Relaxed structures: InOCl on SnSe2

In the stack, the two sheets are strained by up to about 3% to share a cell.

The stack (Cl24In24O24Se26Sn13), relaxed in r2SCAN+rVV10:
111
Lattice="13.9455 0 0 -6.9727 12.0905 0 0 0 26.1721" pbc="T T F"
Se 11.801 0.622 7.019
Se 1.609 1.55 7.019
Se 5.361 2.483 7.017
Se 9.118 3.409 7.018
Se -1.073 4.339 7.021
Se 2.679 5.269 7.022
Se 6.435 6.2 7.019
Se -3.755 7.13 7.019
Se 0 8.059 7.021
Se 3.754 8.989 7.021
Se 7.506 9.92 7.017
Se -2.681 10.853 7.015
Se 1.076 11.781 7.017
Sn 13.944 0 8.581
Sn 3.753 0.931 8.576
Sn 7.511 1.861 8.577
Sn 11.263 2.79 8.582
Sn 1.071 3.718 8.584
Sn 4.827 4.649 8.582
Sn 8.581 5.581 8.581
Sn -1.609 6.508 8.582
Sn 2.146 7.44 8.585
Sn 5.9 8.371 8.582
Sn -4.292 9.302 8.576
Sn -0.537 10.231 8.576
Sn 3.218 11.161 8.581
Se 5.907 0.312 10.124
Se 9.661 1.247 10.139
Se -0.531 2.17 10.15
Se 3.222 3.094 10.145
Se 6.977 4.029 10.142
Se 10.727 4.965 10.145
Se 4.286 6.816 10.148
Se 8.036 7.747 10.136
Se -2.154 8.686 10.132
Se 1.605 9.616 10.143
Se 5.361 10.538 10.146
Se -4.827 11.461 10.132
Se 0.533 5.892 10.152
Cl 2.052 0.18 13.54
Cl 5.534 0.168 13.546
Cl 9.021 0.163 13.532
Cl 12.512 0.173 13.527
Cl -1.432 4.2 13.524
Cl 2.05 4.203 13.527
Cl 5.534 4.201 13.527
Cl 9.024 4.199 13.524
Cl -1.424 8.226 13.539
Cl 2.058 8.224 13.529
Cl 5.545 8.232 13.524
Cl 9.036 8.235 13.533
In 0.309 0.171 15.346
In 7.283 0.169 15.348
In 10.769 0.17 15.344
In 0.309 4.201 15.342
In 3.795 4.2 15.343
In 7.282 4.2 15.342
In 10.769 4.2 15.341
In -3.176 8.23 15.347
In 0.311 8.23 15.346
In 3.796 8.23 15.342
In 7.282 8.231 15.344
In 3.795 0.17 15.35
O 0.31 2.186 15.984
O 3.797 2.186 15.985
O 7.284 2.186 15.984
O 10.77 2.185 15.983
O -3.176 6.215 15.984
O 0.311 6.215 15.985
O 3.798 6.215 15.984
O 7.284 6.215 15.983
O -3.176 10.245 15.985
O 0.311 10.245 15.985
O 3.798 10.245 15.983
O 7.283 10.246 15.984
O 2.054 0.17 16.75
O 9.028 0.17 16.748
O 12.513 0.17 16.747
O -1.432 4.2 16.746
O 2.055 4.2 16.747
O 5.542 4.2 16.747
O 9.027 4.2 16.746
O -1.432 8.23 16.75
O 2.055 8.23 16.748
O 5.541 8.23 16.746
O 9.026 8.23 16.748
O 5.542 0.17 16.752
In 2.053 2.185 17.387
In 5.539 2.185 17.388
In 9.025 2.185 17.387
In 12.512 2.185 17.387
In -1.434 6.215 17.387
In 2.052 6.215 17.387
In 5.539 6.215 17.387
In 9.025 6.215 17.387
In -4.92 10.245 17.388
In -1.434 10.245 17.388
In 2.052 10.245 17.387
In 5.539 10.245 17.387
Cl 0.309 2.185 19.2
Cl 3.796 2.186 19.2
Cl 7.283 2.185 19.2
Cl 10.769 2.185 19.2
Cl -3.177 6.215 19.2
Cl 0.31 6.216 19.2
Cl 3.796 6.216 19.2
Cl 7.282 6.216 19.2
Cl -3.177 10.246 19.2
Cl 0.31 10.246 19.2
Cl 3.796 10.246 19.2
Cl 7.282 10.246 19.2
